Relaxed crystal structures

VF3 (Cmcm), relaxed in r2SCAN:
{"group": "Cmcm", "cell": {"a": 7.423, "b": 12.729, "c": 7.489}, "sites": [["V", "4b", 0, 0.5, 0], ["V", "8d", 0.25, 0.25, 0], ["F", "8f", 0, 0.2156, 0.9532], ["F", "16h", 0.1847, 0.3954, 0.0415], ["F", "4c", 0, 0.5363, 0.25], ["F", "8g", 0.2146, 0.2212, 0.25]]}

VF2 (Pa-3), relaxed in r2SCAN:
{"group": "Pa-3", "cell": {"a": 5.128}, "sites": [["V", "4a", 0, 0, 0], ["F", "8c", 0.3427, 0.3427, 0.3427]]}

VF2 (Pbca), relaxed in r2SCAN:
{"group": "Pbca", "cell": {"a": 5.064, "b": 5.245, "c": 10.44}, "sites": [["V", "8c", 0.002, 0.1362, 0.1293], ["F", "8c", 0.6554, 0.9791, 0.2001], ["F", "8c", 0.3396, 0.3055, 0.0519]]}

CuVF4 (P21/c), relaxed in r2SCAN:
{"group": "P2_1/c", "cell": {"a": 5.422, "b": 4.857, "c": 5.354, "beta": 75.81}, "sites": [["V", "2a", 0, 0, 0], ["Cu", "2d", 0.5, 0, 0.5], ["F", "4e", 0.1196, 0.6811, 0.7814], ["F", "4e", 0.6604, 0.8381, 0.1482]]}

V15F32 (P-1), relaxed in r2SCAN:
{"group": "P-1", "cell": {"a": 7.195, "b": 7.252, "c": 10.211, "alpha": 89.79, "beta": 90.6, "gamma": 90.03}, "sites": [["V", "1d", 0.5, 0, 0], ["V", "1c", 0, 0.5, 0], ["V", "1e", 0.5, 0.5, 0], ["V", "2i", 0.2445, 0.2518, 0.2473], ["V", "2i", 0.7462, 0.2504, 0.2475], ["V", "2i", 0.2472, 0.7544, 0.2463], ["V", "2i", 0.7527, 0.7538, 0.2489], ["V", "1b", 0, 0, 0.5], ["V", "1f", 0.5, 0, 0.5], ["V", "1g", 0, 0.5, 0.5], ["V", "1h", 0.5, 0.5, 0.5], ["F", "2i", 0.1, 0.2753, 0.0824], ["F", "2i", 0.7222, 0.0981, 0.0882], ["F", "2i", 0.5906, 0.7516, 0.0775], ["F", "2i", 0.2487, 0.6024, 0.0749], ["F", "2i", 0.3458, 0.004, 0.1701], ["F", "2i", 0.837, 0.5018, 0.1694], ["F", "2i", -0.0017, 0.8346, 0.1853], ["F", "2i", 0.4925, 0.3526, 0.1753], ["F", "2i", 0.6604, 0.0015, 0.3319], ["F", "2i", 0.1569, 0.5032, 0.3278], ["F", "2i", -0.0019, 0.1602, 0.3286], ["F", "2i", 0.5004, 0.6619, 0.3281], ["F", "2i", 0.9012, 0.7487, 0.4261], ["F", "2i", 0.4065, 0.2496, 0.4202], ["F", "2i", 0.2487, 0.9066, 0.4191], ["F", "2i", 0.7494, 0.4059, 0.4206]]}

CuVF5 (C2/c), relaxed in r2SCAN:
{"group": "C2/c", "cell": {"a": 7.817, "b": 7.244, "c": 7.519, "beta": 125.64}, "sites": [["V", "4a", 0, 0, 0], ["Cu", "4b", 0, 0.5, 0], ["F", "4e", 0, 0.0738, 0.25], ["F", "8f", 0.2963, 0.9695, 0.1851], ["F", "8f", 0.0324, 0.2482, 0.9535]]}
